Relaxed crystal structures

Mn2Cr3O12 (P21/c), relaxed in r2SCAN+U:
{"group": "P2_1/c", "cell": {"a": 8.825, "b": 8.979, "c": 14.661, "beta": 125.59}, "sites": [["Mn", "4e", 0.1256, 0.0333, 0.379], ["Mn", "4e", 0.3754, 0.0262, 0.1186], ["Cr", "4e", 0.0161, 0.6169, 0.639], ["Cr", "4e", 0.2647, 0.1232, 0.6495], ["Cr", "4e", 0.4374, 0.7473, 0.9876], ["O", "4e", 0.0108, 0.714, 0.1821], ["O", "4e", 0.1047, 0.003, 0.2437], ["O", "4e", 0.1359, 0.0806, 0.69], ["O", "4e", 0.1548, 0.0745, 0.5175], ["O", "4e", 0.1448, 0.6139, 0.5946], ["O", "4e", 0.2001, 0.0686, 0.962], ["O", "4e", 0.2386, 0.6541, 0.9315], ["O", "4e", 0.2983, 0.1938, 0.1611], ["O", "4e", 0.3886, 0.1342, 0.4528], ["O", "4e", 0.4651, 0.0311, 0.7259], ["O", "4e", 0.4307, 0.6618, 0.3898], ["O", "4e", 0.4651, 0.6395, 0.5864]]}

MnCr2O8 (P-3), relaxed in r2SCAN+U:
{"group": "P-3", "cell": {"a": 5.025, "c": 6.79}, "sites": [["Mn", "1a", 0, 0, 0], ["Cr", "2d", "1/3", "2/3", 0.2402], ["O", "2d", "1/3", "2/3", 0.4703], ["O", "6g", 0.0525, 0.3256, 0.1614]]}

MnCr2O8 (Pnnm), relaxed in r2SCAN+U:
{"group": "Pnnm", "cell": {"a": 7.81, "b": 7.056, "c": 5.363}, "sites": [["Mn", "2a", 0, 0, 0], ["Cr", "4g", 0.3241, 0.2987, 0], ["O", "4g", 0.2283, 0.0853, 0], ["O", "4g", 0.1891, 0.4597, 0], ["O", "8h", 0.4481, 0.3192, 0.2537]]}

MnCr2O8 (P-1), relaxed in r2SCAN+U:
{"group": "P-1", "cell": {"a": 4.909, "b": 5.168, "c": 6.619, "alpha": 89.92, "beta": 84.86, "gamma": 63.22}, "sites": [["Mn", "1a", 0, 0, 0], ["Cr", "2i", 0.3976, 0.3396, 0.7715], ["O", "2i", 0.2189, 0.2122, 0.937], ["O", "2i", 0.2211, 0.8606, 0.2282], ["O", "2i", 0.2976, 0.6869, 0.8386], ["O", "2i", 0.315, 0.3194, 0.5522]]}

MgMnO4 (Cmcm), relaxed in r2SCAN:
{"group": "Cmcm", "cell": {"a": 5.438, "b": 8.269, "c": 6.352}, "sites": [["Mg", "4a", 0, 0, 0], ["Mn", "4c", 0, 0.3596, 0.25], ["O", "8f", 0, 0.2481, 0.0428], ["O", "8g", 0.2466, 0.974, 0.25]]}
